Relaxed structures from a DFT study of these cases, among others:
- the reaction Al(NMe2)2* + F* + HNMe2(g) → Al(NMe2)3* + HF(g) at the added Al atom (originally bonded to 5 F) on α-AlF3(01-12) with one added AlF3 unit
- the reaction Al(NMe2)3* → Al(NMe2)3(g) at the added Al atom (originally bonded to 5 F) on α-AlF3(01-12) with one added AlF3 unit
- the reaction Al* + 3 F* → AlF3(g) at the added Al atom (originally bonded to 5 F) on α-AlF3(01-12) with one added AlF3 unit
- the reaction Al* + 3 F* + 3 HNMe2(g) → Al(NMe2)3(g) + 3 HF(g) at the added Al atom (originally bonded to 5 F) on α-AlF3(01-12) with one added AlF3 unit
- the etch reaction AlF3(s) + 3 HNMe2(g) → Al(NMe2)3(g) + 3 HF(g) of bulk AlF3 (R-3c)
- gaseous Al(NMe2)3
- the reaction Al(NMe2)2* + F* + Ga(NMe2)3(g) → Al(NMe2)3* + GaF(NMe2)2(g) at the added Al atom (originally bonded to 5 F) on α-AlF3(01-12) with one added AlF3 unit
- the reaction Al* + 3 F* + 3 Ga(NMe2)3(g) → Al(NMe2)3(g) + 3 GaF(NMe2)2(g) at the added Al atom (originally bonded to 5 F) on α-AlF3(01-12) with one added AlF3 unit

They can include metastable forms and reference structures, such as a clean host or a free molecule. Learned potentials proposed many of the starting structures, and made any amorphous part.

A slab (Al49C6F144H18N3), relaxed in r2SCAN+rVV10 with the first 56 atoms held:
220
Lattice="13.872 0 0 0.5614 13.8607 0 0 0 32.5" pbc="T T F"
F 6.68 0.451 6
F 13.616 0.451 6.001
F 3.353 3.916 6
F 10.285 3.914 6.001
F 6.958 7.379 6.001
F 13.898 7.383 6
F 3.633 10.847 6
F 10.57 10.849 6.001
F 1.965 0.369 7.363
F 8.901 0.369 7.363
F 3.991 1.794 7.396
F 10.927 1.794 7.397
F 5.574 3.834 7.363
F 12.509 3.834 7.362
F 0.663 5.26 7.395
F 7.6 5.259 7.396
F 2.246 7.3 7.363
F 9.181 7.299 7.362
F 4.272 8.725 7.396
F 11.207 8.725 7.395
F 5.854 10.765 7.363
F 12.791 10.765 7.363
F 0.944 12.19 7.396
F 7.88 12.19 7.396
Al 0.153 0.141 7.579
Al 7.089 0.141 7.579
Al 3.762 3.606 7.579
Al 10.697 3.606 7.58
Al 0.434 7.072 7.579
Al 7.37 7.071 7.579
Al 4.042 10.536 7.579
Al 10.978 10.537 7.579
Al 3.605 0.18 7.966
Al 10.541 0.18 7.967
Al 0.277 3.646 7.966
Al 7.214 3.645 7.967
Al 3.886 7.111 7.966
Al 10.822 7.111 7.965
Al 0.559 10.576 7.966
Al 7.494 10.576 7.966
F 6.93 1.913 8.076
F 13.866 1.913 8.076
F 2.002 3.298 8.083
F 8.938 3.297 8.086
F 3.603 5.378 8.076
F 10.539 5.378 8.075
F 5.611 6.763 8.085
F 12.546 6.763 8.082
F 7.211 8.843 8.075
F 14.147 8.843 8.077
F 2.283 10.227 8.084
F 9.219 10.228 8.083
F 3.883 12.308 8.076
F 10.819 12.308 8.077
F 5.891 13.693 8.084
F 12.827 13.693 8.084
F 11.088 3.33 9.41
F 0.808 6.807 9.424
F 7.748 6.823 9.417
F 4.418 10.265 9.421
F 11.353 10.27 9.43
F 1.069 13.736 9.417
F 8.002 13.758 9.446
F 4.121 3.365 9.464
F 3.324 0.615 9.611
F 10.267 0.604 9.618
F 6.887 4.04 9.611
F 13.854 4.076 9.616
F 3.572 7.52 9.619
F 10.503 7.539 9.612
F 7.19 10.958 9.624
F 14.114 10.999 9.616
F 9.07 4.065 10.827
F 12.397 0.609 10.935
F 0.662 2.02 10.88
F 2.133 4.079 10.949
F 4.273 5.481 10.94
F 11.214 5.479 10.864
F 12.666 7.531 10.87
F 5.73 7.553 10.89
F 0.943 8.948 10.883
F 7.893 8.934 10.94
F 2.406 10.997 10.887
F 9.349 10.975 10.904
F 4.563 12.405 10.867
F 11.53 12.4 10.906
F 5.464 0.595 11.003
F 7.616 2.007 10.976
Al 0.271 0.277 11.136
Al 10.813 3.736 11.117
Al 0.544 7.209 11.14
Al 7.48 7.202 11.136
Al 4.163 10.671 11.136
Al 7.228 0.249 11.201
Al 3.887 3.74 11.227
Al 11.1 10.666 11.151
Al 3.727 0.277 11.342
Al 7.354 3.756 11.334
Al 10.954 7.203 11.342
Al 10.683 0.272 11.366
Al 0.414 3.751 11.354
Al 4.014 7.212 11.359
Al 0.692 10.677 11.351
Al 7.631 10.662 11.378
F 7.068 5.521 11.541
F 9.525 13.746 11.548
F 2.531 13.79 11.537
F 3.471 2.032 11.617
F 10.419 2.041 11.614
F 5.618 3.407 11.635
F 12.528 3.417 11.594
F 14.019 5.515 11.617
F 2.254 6.895 11.618
F 9.203 6.867 11.604
F 3.755 8.978 11.607
F 10.711 8.964 11.625
F 5.873 10.33 11.624
F 12.814 10.337 11.623
F 7.367 12.398 11.59
F 14.303 12.438 11.619
F 10.517 4.207 12.85
F 7.112 0.526 12.944
F 0.054 0.741 12.896
F 7.178 7.582 12.905
F 14.088 7.682 12.879
F 3.866 11.134 12.876
F 10.789 11.126 12.897
F 7.824 3.723 13.034
F 3.639 4.149 12.986
F 11.012 0.028 13.113
F 0.767 3.479 13.074
F 11.352 6.922 13.065
F 4.388 6.959 13.076
F 1.072 10.396 13.074
F 8 10.427 13.122
F 4.456 13.819 13.064
F 4.219 2.073 14.326
F 12.647 4.128 14.412
F 5.764 4.272 14.393
F 0.909 5.628 14.434
F 9.32 7.548 14.353
F 2.36 7.601 14.422
F 4.536 9.071 14.392
F 11.479 9.063 14.427
F 12.934 11.032 14.45
F 1.236 12.536 14.375
F 11.22 2.14 14.466
Al 10.914 3.871 14.493
Al 0.622 7.36 14.527
Al 4.253 10.796 14.523
Al 11.19 10.805 14.545
F 5.999 11.019 14.521
Al 0.365 0.408 14.559
F 9.051 0.702 14.636
F 6.952 2.144 14.608
Al 7.578 7.349 14.565
F 8.241 12.507 14.629
Al 7.299 0.396 14.745
Al 4.034 3.841 14.728
F 6.168 13.746 14.73
F 2.104 0.63 14.778
F 7.881 5.627 14.812
Al 3.917 0.366 14.892
Al 7.455 3.83 14.869
Al 0.539 3.871 14.901
Al 4.121 7.332 14.901
Al 11.071 7.315 14.89
Al 0.835 10.798 14.902
Al 10.811 0.393 14.974
F 9.269 3.522 15.014
Al 7.782 10.789 14.99
F 12.618 0.044 15.095
F 0.179 2.067 15.117
F 2.303 3.542 15.073
F 10.754 5.506 15.123
F 3.792 5.571 15.133
F 12.868 7.027 15.115
F 5.929 7.055 15.097
F 2.623 10.452 15.088
F 4.059 12.432 15.142
F 0.489 9.004 15.15
F 7.482 8.977 15.172
F 9.585 10.443 15.153
F 11.059 12.448 15.167
F 4.549 3.36 16.395
F 6.996 0.799 16.525
F 0.251 4.25 16.5
F 10.722 7.699 16.474
F 3.863 7.784 16.489
F 0.592 11.265 16.485
F 10.67 0.794 16.589
F 7.472 11.094 16.603
N 4.219 0.756 16.757
N 7.144 3.595 16.759
H 5.812 5.27 16.913
H 2.601 2.154 16.974
Al 5.746 2.113 17.145
H 8.805 2.28 17.138
H 6.002 12.867 17.058
H 2.219 0.483 17.438
C 2.995 1.257 17.444
C 6.68 4.849 17.412
H 7.484 5.595 17.415
C 8.365 3.197 17.521
H 9.117 3.992 17.481
C 5.157 13.38 17.511
H 4.309 12.693 17.559
H 3.219 1.479 18.489
H 6.42 4.652 18.454
H 5.421 13.652 18.534
H 8.096 3.047 18.568
N 5.735 2.129 18.944
H 4.262 3.625 19.149
H 7.209 0.636 19.156
C 6.574 1.282 19.766
C 4.9 2.983 19.761
H 5.979 0.632 20.428
H 7.236 1.872 20.421
H 4.239 2.402 20.425
H 5.497 3.64 20.415

A slab (Al49C6F144H18N3), relaxed in r2SCAN+rVV10 with the first 56 atoms held:
220
Lattice="13.872 0 0 0.5614 13.8607 0 0 0 32.5" pbc="T T F"
F 6.68 0.451 6
F 13.616 0.451 6.001
F 3.353 3.916 6
F 10.285 3.914 6.001
F 6.958 7.379 6.001
F 13.898 7.383 6
F 3.633 10.847 6
F 10.57 10.849 6.001
F 1.965 0.369 7.363
F 8.901 0.369 7.363
F 3.991 1.794 7.396
F 10.927 1.794 7.397
F 5.574 3.834 7.363
F 12.509 3.834 7.362
F 0.663 5.26 7.395
F 7.6 5.259 7.396
F 2.246 7.3 7.363
F 9.181 7.299 7.362
F 4.272 8.725 7.396
F 11.207 8.725 7.395
F 5.854 10.765 7.363
F 12.791 10.765 7.363
F 0.944 12.19 7.396
F 7.88 12.19 7.396
Al 0.153 0.141 7.579
Al 7.089 0.141 7.579
Al 3.762 3.606 7.579
Al 10.697 3.606 7.58
Al 0.434 7.072 7.579
Al 7.37 7.071 7.579
Al 4.042 10.536 7.579
Al 10.978 10.537 7.579
Al 3.605 0.18 7.966
Al 10.541 0.18 7.967
Al 0.277 3.646 7.966
Al 7.214 3.645 7.967
Al 3.886 7.111 7.966
Al 10.822 7.111 7.965
Al 0.559 10.576 7.966
Al 7.494 10.576 7.966
F 6.93 1.913 8.076
F 13.866 1.913 8.076
F 2.002 3.298 8.083
F 8.938 3.297 8.086
F 3.603 5.378 8.076
F 10.539 5.378 8.075
F 5.611 6.763 8.085
F 12.546 6.763 8.082
F 7.211 8.843 8.075
F 14.147 8.843 8.077
F 2.283 10.227 8.084
F 9.219 10.228 8.083
F 3.883 12.308 8.076
F 10.819 12.308 8.077
F 5.891 13.693 8.084
F 12.827 13.693 8.084
F 11.045 3.348 9.421
F 0.811 6.833 9.407
F 7.742 6.803 9.426
F 4.424 10.251 9.412
F 11.353 10.275 9.431
F 8.046 13.729 9.419
F 4.099 3.351 9.458
F 1.078 13.775 9.462
F 3.306 0.605 9.612
F 10.258 0.603 9.625
F 13.869 4.041 9.608
F 6.936 4.067 9.621
F 3.562 7.52 9.614
F 10.491 7.543 9.61
F 7.186 10.994 9.618
F 14.114 10.964 9.622
F 5.48 0.586 10.857
F 7.651 2.01 10.894
F 9.064 4.084 10.946
F 4.265 5.461 10.903
F 11.194 5.495 10.882
F 5.723 7.513 10.873
F 12.65 7.58 10.868
F 0.948 8.943 10.936
F 7.871 8.937 10.895
F 2.406 10.97 10.875
F 9.346 10.996 10.893
F 4.575 12.385 10.852
F 11.508 12.414 10.896
F 12.412 0.615 10.956
F 0.678 2.019 11.04
F 2.128 4.06 11.033
Al 7.228 0.272 11.132
Al 10.805 3.746 11.143
Al 0.53 7.218 11.123
Al 7.469 7.196 11.143
Al 4.16 10.654 11.121
Al 11.1 10.68 11.149
Al 0.293 0.259 11.229
Al 3.898 3.719 11.221
Al 3.765 0.257 11.335
Al 0.379 3.772 11.338
Al 4.005 7.185 11.345
Al 10.941 7.226 11.341
Al 10.697 0.287 11.369
Al 7.353 3.734 11.375
Al 0.693 10.67 11.373
Al 7.631 10.668 11.354
F 12.502 3.4 11.53
F 13.957 5.546 11.486
F 3.506 2.007 11.639
F 10.406 2.048 11.628
F 5.633 3.355 11.567
F 7.085 5.5 11.626
F 2.244 6.872 11.602
F 9.188 6.89 11.614
F 3.772 8.954 11.603
F 10.684 8.986 11.62
F 5.877 10.341 11.613
F 12.808 10.337 11.633
F 7.391 12.432 11.621
F 14.307 12.405 11.592
F 2.588 13.765 11.593
F 9.503 13.8 11.613
F 6.924 0.742 12.866
F 10.606 4.22 12.908
F 7.138 7.646 12.89
F 14.075 7.583 12.895
F 3.838 11.102 12.853
F 10.801 11.157 12.895
F 0.055 0.515 12.989
F 3.816 4.147 12.966
F 4.762 13.802 13.03
F 11.075 0.013 13.093
F 7.688 3.5 13.125
F 0.484 3.801 13.072
F 4.395 6.921 13.06
F 11.323 6.959 13.063
F 1.065 10.43 13.116
F 8.022 10.372 13.077
F 2.209 0.652 14.346
F 2.342 7.55 14.34
F 9.08 0.632 14.429
F 4.348 2.038 14.424
F 11.219 2.178 14.401
F 9.276 7.597 14.371
F 4.53 9.024 14.395
F 11.456 9.097 14.399
F 6.002 10.98 14.406
F 8.2 12.508 14.375
Al 7.347 0.383 14.497
F 7.838 5.604 14.545
Al 7.536 7.339 14.543
Al 4.257 10.751 14.484
Al 11.194 10.837 14.548
F 12.944 11.039 14.528
F 2.226 3.397 14.568
Al 10.89 3.902 14.581
Al 0.607 7.353 14.554
F 1.288 12.517 14.609
F 13.892 2.133 14.722
Al 3.958 3.774 14.746
F 5.715 4.07 14.665
Al 0.456 0.418 14.766
F 0.877 5.621 14.783
Al 3.922 0.34 14.858
Al 10.859 0.419 14.919
Al 0.527 3.812 14.903
F 12.6 4.207 14.893
Al 4.095 7.276 14.876
Al 11.025 7.365 14.883
Al 7.769 10.78 14.903
Al 7.471 3.83 15.003
Al 0.85 10.794 14.986
F 4.139 12.414 15.036
F 6.283 13.848 15.047
F 9.279 3.524 15.115
F 3.73 5.513 15.09
F 10.66 5.579 15.103
F 5.903 7.01 15.116
F 12.824 7.058 15.105
F 2.656 10.436 15.126
F 9.566 10.485 15.125
F 12.615 0.069 15.158
F 7.189 2.004 15.155
F 0.515 8.983 15.162
F 7.435 8.983 15.17
F 11.055 12.477 15.164
F 1.014 0.826 16.471
F 10.551 0.885 16.494
F 3.586 3.334 16.487
F 3.754 7.702 16.456
F 10.73 7.777 16.472
F 7.452 11.252 16.473
F 7.315 4.151 16.631
F 0.6 11.098 16.606
N 3.651 0.694 16.744
N 0.829 3.574 16.782
H 5.397 1.95 16.893
H 13.005 2.28 17.031
H 2.192 5.212 17.032
H 2.881 12.903 17.134
Al 2.261 2.116 17.159
C 4.917 1.128 17.414
H 0.498 5.578 17.429
H 5.613 0.288 17.474
C 13.455 3.16 17.488
H 12.726 3.978 17.48
C 1.281 4.813 17.473
H 4.595 12.587 17.475
C 3.802 13.338 17.514
H 4.696 1.449 18.434
H 13.68 2.932 18.53
H 1.471 4.599 18.527
H 3.653 13.611 18.559
N 2.245 2.135 18.959
H 0.762 0.648 19.161
H 3.732 3.615 19.167
C 1.4 1.288 19.775
C 3.094 2.973 19.779
H 1.989 0.63 20.434
H 0.741 1.877 20.434
H 3.753 2.379 20.431
H 2.507 3.628 20.443

A slab (Al49C6F144H18N3), relaxed in r2SCAN+rVV10 with the first 56 atoms held:
220
Lattice="13.872 0 0 0.5614 13.8607 0 0 0 32.5" pbc="T T F"
F 6.68 0.451 6
F 13.616 0.451 6.001
F 3.353 3.916 6
F 10.285 3.914 6.001
F 6.958 7.379 6.001
F 13.898 7.383 6
F 3.633 10.847 6
F 10.57 10.849 6.001
F 1.965 0.369 7.363
F 8.901 0.369 7.363
F 3.991 1.794 7.396
F 10.927 1.794 7.397
F 5.574 3.834 7.363
F 12.509 3.834 7.362
F 0.663 5.26 7.395
F 7.6 5.259 7.396
F 2.246 7.3 7.363
F 9.181 7.299 7.362
F 4.272 8.725 7.396
F 11.207 8.725 7.395
F 5.854 10.765 7.363
F 12.791 10.765 7.363
F 0.944 12.19 7.396
F 7.88 12.19 7.396
Al 0.153 0.141 7.579
Al 7.089 0.141 7.579
Al 3.762 3.606 7.579
Al 10.697 3.606 7.58
Al 0.434 7.072 7.579
Al 7.37 7.071 7.579
Al 4.042 10.536 7.579
Al 10.978 10.537 7.579
Al 3.605 0.18 7.966
Al 10.541 0.18 7.967
Al 0.277 3.646 7.966
Al 7.214 3.645 7.967
Al 3.886 7.111 7.966
Al 10.822 7.111 7.965
Al 0.559 10.576 7.966
Al 7.494 10.576 7.966
F 6.93 1.913 8.076
F 13.866 1.913 8.076
F 2.002 3.298 8.083
F 8.938 3.297 8.086
F 3.603 5.378 8.076
F 10.539 5.378 8.075
F 5.611 6.763 8.085
F 12.546 6.763 8.082
F 7.211 8.843 8.075
F 14.147 8.843 8.077
F 2.283 10.227 8.084
F 9.219 10.228 8.083
F 3.883 12.308 8.076
F 10.819 12.308 8.077
F 5.891 13.693 8.084
F 12.827 13.693 8.084
F 11.046 3.35 9.423
F 0.813 6.834 9.403
F 7.747 6.804 9.421
F 4.418 10.256 9.418
F 11.35 10.272 9.425
F 8.038 13.734 9.422
F 4.088 3.356 9.474
F 1.073 13.787 9.482
F 3.298 0.607 9.61
F 10.254 0.61 9.621
F 13.897 4.008 9.619
F 6.95 4.071 9.62
F 3.557 7.526 9.61
F 10.494 7.54 9.609
F 7.171 10.999 9.615
F 14.112 10.96 9.621
F 5.723 7.521 10.847
F 5.473 0.589 10.857
F 7.652 2.01 10.897
F 4.266 5.463 10.914
F 11.201 5.494 10.885
F 12.652 7.579 10.877
F 0.939 8.932 10.946
F 7.868 8.948 10.885
F 2.4 10.97 10.881
F 9.332 11 10.876
F 4.572 12.386 10.851
F 11.494 12.414 10.882
F 12.409 0.612 10.971
F 9.079 4.093 10.969
Al 7.218 0.278 11.139
F 0.692 2.015 11.109
Al 10.82 3.743 11.149
F 2.131 4.054 11.092
Al 0.532 7.205 11.12
Al 7.467 7.204 11.134
Al 4.151 10.659 11.132
Al 11.087 10.68 11.139
Al 3.909 3.718 11.249
Al 0.287 0.251 11.266
Al 3.759 0.254 11.324
Al 4.008 7.194 11.333
Al 10.939 7.227 11.34
Al 10.685 0.286 11.359
Al 7.362 3.74 11.369
Al 0.385 3.765 11.365
Al 0.684 10.661 11.367
Al 7.62 10.677 11.35
F 12.516 3.377 11.52
F 13.95 5.532 11.452
F 10.404 2.05 11.628
F 5.646 3.351 11.56
F 7.084 5.506 11.62
F 2.249 6.867 11.593
F 9.185 6.894 11.609
F 3.762 8.964 11.601
F 10.675 8.987 11.61
F 5.866 10.348 11.62
F 12.796 10.336 11.625
F 7.378 12.441 11.62
F 14.301 12.392 11.6
F 2.592 13.753 11.604
F 9.488 13.805 11.609
F 3.513 1.995 11.651
F 6.883 0.745 12.889
F 10.698 4.214 12.924
F 14.085 7.49 12.905
F 7.139 7.679 12.868
F 3.826 11.133 12.878
F 10.762 11.147 12.876
F 0.054 0.484 13.022
F 3.85 4.124 12.988
F 4.425 6.971 13.036
F 4.774 13.769 13.029
F 7.711 3.476 13.107
F 0.427 3.885 13.131
F 11.313 6.969 13.062
F 1.076 10.394 13.098
F 7.999 10.407 13.078
F 11.595 13.853 13.073
F 2.186 0.609 14.339
F 2.338 7.51 14.322
F 9.047 0.635 14.391
F 4.341 2.042 14.388
F 11.256 2.159 14.381
F 7.863 5.623 14.4
F 9.283 7.611 14.395
F 4.504 9.057 14.394
F 11.446 9.091 14.424
F 5.972 11.011 14.426
F 12.914 11.035 14.403
F 8.123 12.543 14.428
Al 7.31 0.424 14.531
Al 7.543 7.349 14.514
Al 4.227 10.786 14.519
Al 11.17 10.831 14.525
F 2.248 3.416 14.595
Al 10.946 3.879 14.603
Al 0.614 7.294 14.572
F 1.248 12.458 14.616
F 13.937 2.114 14.741
F 5.774 4.081 14.663
Al 0.434 0.368 14.849
Al 3.901 0.357 14.783
Al 4.003 3.785 14.819
Al 4.11 7.301 14.845
Al 10.82 0.404 14.882
Al 0.556 3.781 14.937
Al 11.029 7.354 14.89
Al 0.793 10.747 14.938
Al 7.742 10.788 14.913
Al 7.529 3.875 14.954
F 0.889 5.585 15.008
F 3.764 5.555 14.984
F 12.551 0.02 15.082
F 9.32 3.502 15.065
F 12.635 4.131 15.121
F 10.692 5.561 15.082
F 5.921 7.014 15.102
F 12.821 7.019 15.082
F 0.505 8.937 15.105
F 7.415 8.992 15.14
F 9.538 10.489 15.103
F 4.149 12.451 15.143
F 5.676 0.085 15.16
F 7.219 2.05 15.195
F 2.625 10.46 15.163
F 11.021 12.46 15.153
F 3.771 7.718 16.43
F 3.49 0.82 16.45
F 10.488 0.873 16.454
F 10.754 7.74 16.488
F 14.243 10.933 16.544
F 7.441 11.211 16.497
F 0.973 3.445 16.645
F 7.506 4.358 16.555
N 0.865 0.682 16.737
N 3.745 3.424 16.727
H 5.395 2.059 16.859
H 13.006 1.932 17.005
H 2.714 12.837 16.953
H 2.539 5.162 17.112
Al 2.272 2.094 17.183
C 4.981 2.911 17.39
H 5.739 3.69 17.431
H 4.256 5.375 17.441
H 12.791 0.262 17.516
C 13.501 1.088 17.478
C 3.427 4.668 17.495
H 1.066 12.596 17.52
C 1.88 13.313 17.46
H 4.752 2.604 18.412
H 13.763 1.361 18.501
H 3.263 4.41 18.542
H 2.188 13.573 18.474
N 2.296 2.087 18.984
H 3.745 0.569 19.19
H 0.859 3.613 19.203
C 3.125 1.228 19.802
C 1.483 2.953 19.81
H 2.523 0.588 20.467
H 3.801 1.807 20.451
H 0.811 2.381 20.47
H 2.097 3.592 20.465
